Relaxed structures: amorphous Zr80Al20

A learned potential made each cell by melting and quenching, and DFT then relaxed it at 0 K.

A cell of the glass, with its volume free (20 Al and 80 Zr atoms), relaxed in r2SCAN:
100
Lattice="12.9749 0 0 0 12.9749 0 0 0 12.9749" pbc="T T T"
Al 9.142 0.541 0.113
Zr 3.361 5.006 0.07
Zr 10.993 7.532 0.277
Zr 12.763 12.022 0.623
Zr 6.423 1.545 0.727
Zr 4.224 9.635 0.668
Al 11.296 4.715 0.93
Zr 1.136 6.855 0.887
Zr 7.059 11.284 0.89
Zr 11.585 1.794 1.092
Zr 10.071 11.161 1.499
Zr 1.018 3.721 1.698
Al 4.106 7.11 1.901
Zr 6.801 8.267 1.899
Zr 1.524 0.836 2.004
Zr 8.877 2.974 1.974
Zr 6.032 4.746 2.124
Zr 8.9 5.96 2.113
Al 2.244 11.038 2.333
Zr 4.886 12.506 2.3
Zr 12.477 9.526 2.468
Zr 3.853 2.474 2.623
Zr 8.72 0.149 2.979
Zr 9.769 8.532 3.062
Zr 12.42 6.361 3.231
Zr 11.819 0.344 3.533
Zr 2.518 5.386 3.618
Zr 1.956 8.454 3.557
Zr 4.696 9.761 3.683
Zr 11.355 3.322 3.815
Zr 6.407 1.732 3.892
Zr 7.688 10.342 4.109
Zr 1.723 2.517 4.65
Al 10.602 10.954 4.605
Zr 7.561 7.169 4.681
Zr 3.21 12.785 4.692
Zr 7.92 4.194 4.816
Zr 0.668 11.28 4.778
Al 4.914 4.039 4.856
Zr 4.509 6.909 4.917
Zr 10.275 5.997 4.974
Zr 12.381 8.572 5.426
Zr 8.967 1.177 5.648
Zr 6.01 12.047 5.562
Zr 0.142 4.652 5.973
Al 1.8 7.032 6.208
Zr 3.179 9.746 6.156
Zr 12.227 1.409 6.307
Zr 9.625 8.842 6.475
Zr 4.664 1.587 6.625
Zr 6.256 8.851 6.632
Al 10.245 3.627 6.705
Zr 8.689 11.395 7.023
Zr 3.147 4.541 7.151
Zr 5.85 5.65 7.22
Zr 11.729 11.416 7.46
Zr 1.826 1.997 7.558
Zr 7.395 3.083 7.601
Zr 1.962 11.89 7.606
Zr 8.738 6.204 7.692
Al 11.649 6.641 7.656
Zr 0.724 9.032 8.227
Zr 3.746 7.81 8.294
Zr 5.329 11.169 8.42
Zr 7.071 0.404 8.528
Zr 9.975 1.264 8.517
Zr 12.379 3.617 8.91
Al 7.999 9.365 8.901
Al 12.869 0.678 9.052
Zr 1.246 6.066 9.124
Al 6.307 7.389 9.359
Zr 10.856 9.111 9.428
Zr 5.063 2.625 9.549
Al 9.495 4.069 9.477
Zr 3.094 0.361 9.813
Al 7.07 4.895 9.962
Al 2.239 3.324 10.051
Zr 4.201 5.403 10.055
Zr 3.163 10.329 10.168
Zr 0.371 11.152 10.396
Zr 11.347 6.019 10.55
Zr 7.93 1.969 10.846
Zr 8.799 7.288 10.763
Zr 8.409 11.477 10.895
Zr 11.02 12.749 11.018
Al 0.163 8.183 11.122
Zr 6.066 9.512 11.223
Zr 5.574 12.563 11.311
Zr 10.899 2.817 11.522
Zr 3.057 7.706 11.529
Zr 0.677 1.464 11.757
Zr 0.512 4.671 11.855
Al 11.167 10.098 12.079
Al 5.905 3.886 12.152
Zr 3.6 2.116 12.356
Zr 6.103 6.7 12.393
Zr 8.673 4.687 12.463
Zr 2.922 12.194 12.713
Al 8.65 9.174 12.829
Al 1.388 9.674 12.961

A cell of the glass, with its volume free (20 Al and 80 Zr atoms), relaxed in r2SCAN:
100
Lattice="12.9853 0 0 0 12.9853 0 0 0 12.9853" pbc="T T T"
Zr 0.631 1.628 0.033
Zr 0.267 5.033 0.305
Zr 7.675 7.722 0.469
Zr 5.775 10.329 0.46
Zr 2.997 12.421 0.477
Zr 3.2 3.027 0.695
Zr 11.008 2.911 0.813
Zr 8.29 4.562 0.975
Zr 5.572 5.364 1.542
Al 6.074 2.362 1.591
Zr 10.378 7.413 1.65
Zr 10.557 12.541 1.58
Zr 4.131 8.166 1.729
Al 8.926 10.114 1.781
Al 1.192 7.543 1.865
Zr 7.261 12.487 1.916
Al 2.803 5.467 2.212
Zr 11.885 9.719 2.166
Zr 1.82 10.326 2.203
Zr 0.769 0.089 2.639
Zr 8.685 2.162 2.916
Zr 10.943 4.682 2.943
Zr 0.862 3.393 2.967
Zr 4.731 11.354 3.066
Zr 3.697 1.116 3.206
Zr 6.726 8.813 3.201
Zr 11.52 1.768 3.674
Zr 8.345 6.106 3.676
Zr 12.146 7.188 3.99
Zr 9.357 12.327 4.122
Al 6.421 0.726 4.328
Zr 4.719 6.532 4.287
Zr 6.45 3.707 4.365
Zr 3.459 3.816 4.421
Al 1.679 5.956 4.61
Zr 1.396 8.863 4.749
Zr 9.738 9.128 4.651
Zr 12.378 11.479 4.834
Al 2.324 11.762 4.763
Al 9.482 3.588 5.207
Zr 4.348 9.503 5.266
Zr 1.267 1.382 5.468
Zr 7.133 10.967 5.547
Zr 12.364 4.089 5.698
Zr 7.114 7.743 5.862
Zr 10.303 6.445 6.332
Zr 4.647 12.356 6.265
Al 10.961 1.314 6.397
Zr 4.697 2.069 6.392
Al 7.749 5.026 6.611
Zr 7.9 1.405 6.675
Al 0.346 6.733 6.705
Al 4.972 4.96 6.769
Zr 9.965 11.628 6.796
Zr 3.185 7.35 7.011
Zr 12.065 9.24 7.062
Zr 2.061 4.309 7.328
Zr 2.135 10.437 7.334
Al 12.656 12.247 7.749
Zr 8.932 9.085 7.781
Zr 9.97 3.605 8.039
Zr 5.431 9.998 8.105
Zr 2.383 0.549 8.233
Zr 12.92 2.324 8.357
Zr 6.133 7.101 8.523
Zr 6.67 3.664 8.828
Zr 12.089 5.288 8.783
Zr 7.835 11.757 8.771
Zr 5.211 0.363 9.049
Al 3.883 2.855 9.102
Zr 8.872 6.178 9.066
Zr 10.024 0.924 9.207
Al 3.287 8.689 9.516
Zr 4 5.655 9.581
Al 11.173 8.036 9.668
Zr 1.195 6.865 9.819
Zr 10.78 11.05 9.806
Zr 0.538 9.961 9.945
Zr 0.46 0.138 10.412
Al 7.442 1.223 10.372
Zr 3.228 11.416 10.462
Zr 7.888 8.9 10.551
Zr 1.701 3.756 10.71
Al 5.967 10.994 10.73
Zr 11.681 3.097 10.95
Zr 8.804 3.63 10.977
Al 3.153 1.28 11.182
Zr 6.667 5.763 11.372
Zr 5.471 3.208 11.624
Zr 5.116 8.234 11.587
Al 11.056 0.382 11.898
Zr 10.334 6.106 11.916
Zr 8.529 11.736 12.023
Zr 12.705 8.049 12.328
Zr 10.295 9.32 12.268
Zr 5.628 0.313 12.441
Zr 2.409 9.147 12.404
Zr 3.079 6.043 12.471
Zr 0.106 11.279 12.731
Zr 8.555 1.51 12.957

A cell of the glass, with its volume free (20 Al and 80 Zr atoms), relaxed in r2SCAN:
100
Lattice="12.9809 0 0 0 12.9809 0 0 0 12.9809" pbc="T T T"
Zr 6.277 8.579 0.053
Zr 8.224 11.151 0.206
Al 10.881 9.869 0.26
Zr 12.428 12.417 0.293
Al 3.908 1.13 0.777
Al 1.329 1.546 0.809
Zr 8.452 3.363 0.821
Zr 11.793 7.128 0.879
Zr 1.073 4.713 1.032
Zr 5.201 3.659 1.076
Zr 5.078 11.463 1.053
Zr 0.715 10.029 1.442
Al 11.217 4.186 1.697
Zr 3.416 8.624 1.728
Zr 6.175 6.42 2.224
Zr 11.932 1.513 2.396
Zr 9.052 5.88 2.441
Al 3.457 5.614 2.452
Zr 8.568 8.908 2.521
Zr 10.231 11.698 2.484
Zr 0.869 7.306 2.655
Zr 2.531 12.546 2.743
Zr 8.39 1.086 2.808
Al 5.822 9.212 2.831
Zr 5.489 1.142 3.127
Zr 2.683 2.674 3.137
Al 7.179 11.418 3.197
Al 7.139 3.768 3.335
Zr 11.42 9.186 3.4
Al 12.88 12.011 3.533
Al 0.051 3.788 3.688
Zr 11.395 6.083 3.98
Zr 10.086 3.398 4.308
Zr 1.504 9.626 4.326
Zr 4.374 11.061 4.491
Zr 4.152 7.616 4.607
Zr 4.723 4.303 4.821
Zr 1.758 5.734 4.806
Zr 10.449 0.537 5.1
Zr 7.111 6.031 5.14
Al 9.374 7.881 5.17
Zr 0.277 1.47 5.295
Zr 9.163 10.704 5.351
Zr 4.244 1.2 5.644
Zr 6.417 9.456 5.582
Zr 7.126 12.819 5.756
Zr 12.399 7.898 5.934
Zr 7.371 2.675 5.96
Zr 12.14 10.989 6.063
Zr 2.058 12.179 6.079
Zr 2.331 3.305 6.544
Zr 12.375 4.517 6.518
Zr 9.673 5.495 6.717
Zr 2.858 9.29 6.905
Zr 4.678 6.391 7.363
Al 4.764 11.78 7.388
Zr 10.162 2.457 7.512
Zr 7.582 7.683 7.636
Al 4.963 3.133 7.657
Zr 1.595 6.312 7.651
Zr 9.565 12.656 7.869
Zr 10.212 9.259 8.035
Zr 12.694 0 8.106
Zr 7.473 10.91 8.153
Zr 7.228 4.679 8.257
Al 11.753 6.822 8.432
Zr 0.207 9.518 8.557
Zr 3.043 1.243 8.669
Al 5.12 9.271 8.725
Zr 6.458 0.953 8.851
Zr 0.516 2.885 9.083
Zr 10.927 4.362 9.442
Zr 3.136 4.638 9.406
Zr 2.864 11.181 9.562
Zr 2.561 7.95 9.732
Zr 8.898 6.507 9.962
Zr 10.974 1.172 10.165
Zr 5.844 6.929 10.23
Zr 8.344 9.365 10.499
Zr 11.009 11.215 10.469
Zr 8.448 2.888 10.633
Al 8.414 12.584 10.606
Zr 5.501 3.43 10.754
Zr 0.979 0.397 10.866
Zr 0.507 5.612 10.859
Zr 11.417 8.076 10.961
Zr 5.927 11.183 10.984
Al 4.186 0.518 11.159
Zr 0.67 10.032 11.522
Zr 2.607 3.1 11.772
Zr 3.779 9.189 11.831
Zr 12.362 2.86 12.196
Zr 10.307 5.093 12.167
Al 7.05 5.427 12.394
Zr 4.006 5.993 12.437
Zr 6.722 0.964 12.661
Al 1.497 7.531 12.764
Zr 8.984 7.579 12.841
Al 2.524 11.831 12.786
Zr 9.857 0.923 12.923

A cell of the glass, with its volume free (20 Al and 80 Zr atoms), relaxed in r2SCAN:
100
Lattice="12.9795 0 0 0 12.9795 0 0 0 12.9795" pbc="T T T"
Zr 12.479 11.068 0.045
Zr 6.349 12.666 0.434
Al 0.003 8.319 0.635
Zr 10.14 8.802 0.633
Zr 4.623 10.024 0.732
Zr 11.592 0.896 0.902
Zr 0.883 3.105 0.929
Zr 5.81 4.648 0.852
Zr 4.092 1.711 1.018
Al 9.449 11.682 1.158
Zr 7.767 2.526 1.418
Zr 8.997 5.777 1.604
Zr 10.656 3.529 1.664
Zr 2.906 4.864 1.803
Al 1.314 0.314 1.92
Zr 5.064 7.542 2.025
Zr 1.795 10.326 2.139
Zr 12.349 6.032 2.199
Al 7.872 8.34 2.298
Zr 1.999 7.517 2.666
Zr 6.779 10.882 2.725
Al 12.185 8.891 3.055
Zr 11.82 11.781 3.094
Zr 9.371 0.766 3.259
Zr 3.992 12.209 3.275
Zr 6.219 0.905 3.511
Al 5.373 3.515 3.512
Zr 12.36 1.925 3.675
Zr 2.789 2.295 3.711
Zr 6.758 6.023 3.692
Zr 9.18 10.799 4.057
Zr 9.825 7.389 4.189
Zr 8.457 3.528 4.324
Zr 0.894 4.456 4.348
Al 11.016 4.758 4.41
Zr 3.883 5.859 4.424
Zr 4.374 9.132 4.531
Zr 1.408 12.394 4.675
Zr 12.73 7.011 5.238
Zr 7.346 8.783 5.234
Zr 1.422 9.474 5.185
Al 6.123 11.634 5.438
Zr 11.389 9.927 5.726
Zr 4.333 1.185 6.022
Al 8.083 6.02 6.034
Zr 11.032 12.823 6.113
Zr 7.835 1.095 6.203
Zr 1.128 1.659 6.331
Al 2.967 3.848 6.305
Zr 5.92 3.978 6.308
Al 3.561 11.389 6.263
Zr 11.076 2.683 6.508
Al 5.566 6.878 6.627
Zr 2.553 7.129 6.813
Zr 10.617 5.818 7.166
Al 8.55 3.674 7.302
Zr 8.439 11.319 7.3
Al 0.499 11.502 7.281
Zr 0.461 4.638 7.561
Zr 5.585 9.628 7.565
Zr 9.516 8.488 7.658
Zr 12.852 8.502 7.902
Zr 5.77 12.747 8.263
Zr 2.644 9.674 8.499
Al 11.081 11.001 8.544
Zr 4.192 5.167 8.708
Zr 2.729 12.654 8.744
Zr 12.812 1.332 8.796
Zr 3.274 2.385 8.806
Zr 7.535 5.991 8.803
Zr 9.423 0.821 9.023
Zr 6.576 2.809 9.094
Zr 10.497 3.888 9.316
Al 12.183 6.176 9.737
Zr 7.622 9.628 9.703
Zr 1.986 7.041 9.878
Zr 5.197 7.8 9.933
Zr 0.586 11.315 10.21
Zr 1.131 3.993 10.251
Zr 9.53 7.302 10.575
Al 7.283 12.436 10.613
Zr 4.737 10.708 10.664
Zr 12.15 8.792 10.929
Al 11.579 0.217 11.041
Al 4.321 0.622 10.959
Al 5.946 5.045 10.962
Zr 9.862 11.03 11.21
Zr 1.298 1.176 11.46
Zr 11.729 2.982 11.668
Zr 3.533 3.624 11.781
Zr 8.595 4.25 11.764
Zr 6.36 2.171 11.866
Zr 2.203 9.167 12.028
Zr 9.125 1.034 12.167
Zr 11.117 5.924 12.403
Zr 3.968 6.705 12.389
Zr 1.049 5.919 12.539
Zr 7.144 7.108 12.57
Zr 7.418 10.044 12.681
Zr 2.635 11.945 12.687

A cell of the glass, with its volume free (20 Al and 80 Zr atoms), relaxed in r2SCAN:
100
Lattice="12.9823 0 0 0 12.9823 0 0 0 12.9823" pbc="T T T"
Zr 7.456 2.616 0.011
Zr 0.869 9.239 0.026
Al 0.774 1.334 0.251
Zr 2.337 4.152 0.445
Zr 5.858 8.272 0.416
Zr 3.633 1.492 0.825
Zr 5.665 11.667 0.969
Zr 10.835 9.14 1.138
Zr 8.624 0.04 1.181
Zr 3.348 6.878 1.292
Zr 10.033 4.211 1.402
Zr 5.723 4.728 1.478
Zr 8.05 9.936 1.641
Zr 8.184 6.676 1.723
Zr 3.135 9.821 1.827
Zr 0.455 6.297 2.087
Zr 11.35 11.978 2.259
Zr 0.025 3.217 2.369
Zr 1.257 12.181 2.376
Al 10.604 1.682 2.482
Zr 5.732 1.695 2.567
Zr 0.074 9.225 3.059
Zr 8.112 2.824 3.202
Al 2.375 1.842 3.38
Zr 10.568 6.927 3.385
Zr 4.145 12.525 3.44
Zr 2.976 4.704 3.458
Zr 5.507 9.697 3.455
Al 7.103 12.133 3.453
Zr 5.456 6.796 3.596
Zr 9.999 10.149 4.045
Al 12.51 0.987 4.215
Al 5.696 3.935 4.294
Al 7.956 8.17 4.273
Zr 2.533 7.518 4.452
Al 2.459 10.412 4.649
Zr 9.549 0.224 4.806
Zr 10.764 3.435 4.76
Zr 8.126 5.396 4.916
Zr 12.596 5.684 5.217
Zr 12.543 11.305 5.379
Zr 6.659 1.152 5.481
Zr 1.036 3.242 5.54
Zr 1.88 0.095 5.733
Zr 3.905 2.417 5.888
Zr 0.175 8.411 5.948
Zr 7.436 10.626 5.909
Zr 4.663 5.838 6.129
Al 4.689 8.918 6.088
Zr 9.986 8.152 6.411
Zr 4.528 11.881 6.371
Zr 8.963 2.433 6.942
Al 6.434 3.673 6.879
Al 10.114 11.226 6.863
Zr 11.724 0.966 7.063
Zr 7.159 7.726 7.101
Zr 1.816 5.772 7.242
Zr 9.569 5.145 7.474
Zr 2.312 9.934 7.593
Al 12.017 6.739 7.915
Zr 8.095 12.805 8.018
Zr 1.863 1.964 8.143
Al 0.563 12.17 8.149
Zr 12.173 3.819 8.253
Zr 12.056 9.619 8.288
Zr 5.3 1.221 8.351
Zr 4.132 7.424 8.517
Zr 5.767 10.549 8.55
Zr 4.155 4.187 8.664
Zr 6.706 5.623 8.877
Zr 8.751 9.908 9.13
Al 10.235 1.817 9.435
Zr 3.227 12.166 9.36
Zr 9.485 7.033 9.527
Zr 1.326 7.812 9.668
Zr 10.897 12.03 9.677
Zr 7.384 2.952 9.824
Zr 1.656 4.495 10.169
Zr 12.966 1.166 10.273
Al 6.448 8.112 10.303
Al 12.114 5.98 10.397
Al 0.935 10.607 10.367
Zr 8.32 0.304 10.941
Zr 2.758 1.784 11.005
Zr 9.899 4.218 10.992
Zr 11.47 8.938 11.006
Zr 3.717 9.488 11.205
Zr 4.031 6.418 11.271
Zr 5.363 0.43 11.353
Zr 6.753 10.685 11.495
Zr 4.92 3.591 11.718
Zr 7.305 5.599 11.88
Al 8.657 8.378 12.118
Al 1.067 6.463 12.226
Al 9.643 11.042 12.218
Zr 12.568 3.836 12.32
Zr 10.702 1.496 12.535
Zr 12.41 11.869 12.457
Zr 2.639 12.023 12.532
Zr 10.973 6.558 12.978

A cell of the glass, with its volume free (20 Al and 80 Zr atoms), relaxed in r2SCAN:
100
Lattice="12.9868 0 0 0 12.9868 0 0 0 12.9868" pbc="T T T"
Zr 5.441 10.841 0.039
Zr 4.174 1.384 0.074
Zr 6.055 3.933 0.1
Zr 2.393 3.923 0.316
Zr 8.266 5.982 0.431
Zr 10.375 8.723 0.428
Zr 1.761 11.061 0.405
Zr 11.78 11.278 0.421
Zr 10.193 0.803 1.261
Al 0.318 8.491 1.396
Zr 7.074 8.653 1.506
Zr 12.761 3.112 1.628
Zr 6.735 0.382 1.659
Al 8.329 3.274 1.834
Zr 10.971 5.85 1.801
Zr 3.69 9.141 1.868
Al 1.079 5.816 1.994
Zr 4.119 5.842 2.023
Zr 8.883 10.947 2.104
Al 2.272 1.885 2.393
Zr 3.625 12.341 2.424
Zr 0.06 12.932 2.726
Zr 5.078 2.785 2.933
Zr 6.835 5.634 2.914
Al 5.892 10.756 2.959
Zr 9.229 7.852 3.333
Zr 10.743 2.481 3.413
Zr 11.469 10.029 3.411
Zr 1.462 10.369 3.51
Zr 12.558 7.373 3.971
Al 5.548 8.13 3.994
Zr 2.422 7.454 4.095
Zr 7.948 1.781 4.249
Zr 2.208 4.106 4.214
Al 12.437 4.616 4.171
Zr 9.49 4.786 4.291
Zr 10.171 12.535 4.469
Zr 5.81 0.022 4.801
Zr 2.697 0.429 5.008
Zr 7.766 10.119 5.093
Zr 3.931 10.346 5.125
Zr 12.983 1.62 5.248
Zr 4.572 5.729 5.253
Al 6.849 4.143 5.37
Al 12.761 11.739 5.462
Zr 7.694 6.927 5.633
Al 4.628 2.684 5.879
Al 10.018 1.898 6.11
Zr 10.701 6.855 6.069
Zr 0.682 9.064 6.278
Zr 1.015 6.005 6.645
Zr 10.573 9.854 6.602
Zr 11.918 3.826 6.811
Zr 8.397 12.568 6.844
Al 3.162 7.783 6.924
Zr 5.855 8.399 7.066
Al 5.908 11.221 7.071
Zr 1.992 2.701 7.179
Zr 9.083 4.556 7.375
Zr 7.175 2.174 7.477
Zr 1.423 12.632 7.713
Zr 11.321 12.657 7.896
Zr 4.497 0.462 8.006
Zr 3.669 4.875 8.041
Zr 6.297 5.296 8.062
Al 8.12 10.119 8.191
Zr 3.234 10.324 8.327
Zr 8.61 7.385 8.611
Al 9.976 2.142 8.687
Zr 11.835 7.53 8.719
Al 12.881 10.216 8.67
Zr 12.923 1.83 9.229
Zr 1.685 7.752 9.377
Zr 4.743 7.697 9.629
Zr 8.12 12.976 9.57
Zr 11.307 4.629 9.675
Zr 1.313 4.815 9.663
Zr 5.785 10.619 9.885
Zr 5.608 2.533 10.001
Zr 10.345 10.23 10.052
Zr 8.319 3.827 10.291
Zr 2.661 2.329 10.461
Zr 0.011 12.16 10.694
Zr 3.172 12.417 10.718
Al 6.929 6.171 10.82
Zr 4.176 5.137 11.056
Zr 9.943 6.735 11.176
Zr 10.762 1.128 11.265
Al 3.297 9.589 11.289
Al 5.954 0.031 11.353
Zr 7.816 8.946 11.399
Zr 0.165 9.192 11.504
Al 12.982 3.292 11.659
Zr 12.737 6.132 12.214
Zr 7.975 1.726 12.262
Zr 8.721 11.783 12.269
Zr 2.372 7.241 12.631
Zr 5.308 7.588 12.637
Zr 10.306 3.802 12.692
Zr 0.987 0.982 12.857
